Relaxed structures: Fd-3m La2Hf2O7(110) on F-43m BN(110)

1 cell of La2Hf2O7(110) on 9 of BN(110), with [1-10] along [1-1-4]; the film is strained by +0.9% and +0.9% in the plane and −0.5% along its normal. The learned potential PET-MAD placed the film on the substrate, for up to three pairs of terminations. DFT then relaxed up to 6 Å on each side of the interface, with the rest of the substrate held and the rest of the film rigid, and the same atoms of each slab alone.

The strained slab of Fd-3m La2Hf2O7(110) alone (20 Hf, 20 La and 70 O atoms), relaxed in r2SCAN+rVV10:
110
Lattice="2.5531 7.2211 0 -10.2122 3.6106 0 0 0 33.6" pbc="T T F"
O -9.835 3.492 7.196
O -8.419 7.516 7.2
La -0.26 2.387 7.404
Hf 1.314 5.882 7.527
O -0.616 4.98 7.73
O 0.38 7.788 7.733
O -2 2.99 9.046
La -8.428 3.245 9.166
O -6.354 4.528 9.23
O -9.249 5.551 9.219
La -7.16 6.829 9.172
O -5.361 8.238 9.246
O 1.947 5.656 9.335
O -2.05 7.07 9.313
Hf -3.148 1.277 9.352
Hf -1.818 5.046 9.353
O -4.468 2.24 10.621
O -3.449 5.124 10.619
Hf -5.297 4.154 10.946
O -0.585 4.842 10.852
La -3.903 7.726 10.893
O 0.49 7.881 10.854
La 0.024 2.273 11.263
Hf 1.249 5.903 11.261
O -6.977 3.062 11.491
O -5.919 6.059 11.492
O -8.275 7.605 11.501
O -7.228 10.565 11.5
La -3.364 1.474 13.039
O -1.418 2.784 13.036
Hf -8.345 3.189 13.024
O -4.401 3.839 12.975
La -2.109 5.026 13.04
O -8.56 5.308 13.021
O 0.324 6.23 13.034
Hf -7.061 6.821 13.025
O -2.68 7.292 12.962
O -5.703 8.36 13.075
O -6.996 3.095 14.565
O -5.948 6.05 14.567
O -8.279 7.607 14.566
O -7.231 10.562 14.566
La -0.092 2.315 14.905
Hf -5.2 4.122 14.906
Hf 1.184 5.926 14.905
La -3.921 7.732 14.906
O -4.448 2.195 15.248
O -0.614 4.899 15.244
O -3.402 5.147 15.247
O 0.433 7.854 15.246
Hf -3.283 1.413 16.794
O -1.833 2.932 16.797
La -8.391 3.217 16.794
O -6.024 4.409 16.793
Hf -2.007 5.023 16.793
O -9.02 5.471 16.794
La -7.114 6.828 16.794
O -2.181 7.115 16.792
O -5.207 8.186 16.794
O -8.207 9.246 16.794
O -4.45 2.191 18.342
O -0.613 4.9 18.341
O -3.402 5.146 18.342
O 0.434 7.855 18.343
La -0.092 2.316 18.682
Hf -5.198 4.12 18.681
Hf 1.182 5.927 18.682
La -3.922 7.731 18.681
O -6.997 3.094 19.02
O -5.95 6.049 19.022
O -8.278 7.611 19.024
O -7.232 10.563 19.023
La -3.285 1.413 20.57
O -1.377 2.77 20.57
Hf -8.389 3.218 20.569
O -4.377 3.83 20.57
La -2.008 5.022 20.57
O -8.564 5.31 20.568
O 0.359 6.214 20.569
Hf -7.113 6.829 20.57
O -2.638 7.276 20.57
O -5.662 8.348 20.573
O -6.989 3.089 22.084
O -5.947 6.049 22.087
O -8.299 7.594 22.094
O -7.241 10.59 22.094
La 0.039 2.266 22.357
Hf 1.26 5.899 22.367
Hf -5.274 4.147 22.585
La -3.919 7.738 22.628
O -0.582 4.859 22.742
O 0.482 7.866 22.741
O -4.461 2.229 22.94
O -3.436 5.131 22.939
Hf -3.153 1.274 24.248
Hf -1.822 5.053 24.245
O -6.323 4.519 24.339
O 1.984 5.639 24.258
O -2.056 7.074 24.278
O -5.342 8.234 24.303
La -8.373 3.239 24.436
O -9.244 5.55 24.383
La -7.112 6.803 24.423
O -1.986 2.988 24.535
O -0.594 4.976 25.85
O 0.397 7.774 25.849
Hf 1.341 5.874 26.067
La -0.236 2.392 26.186
O -9.803 3.476 26.4
O -8.393 7.506 26.395
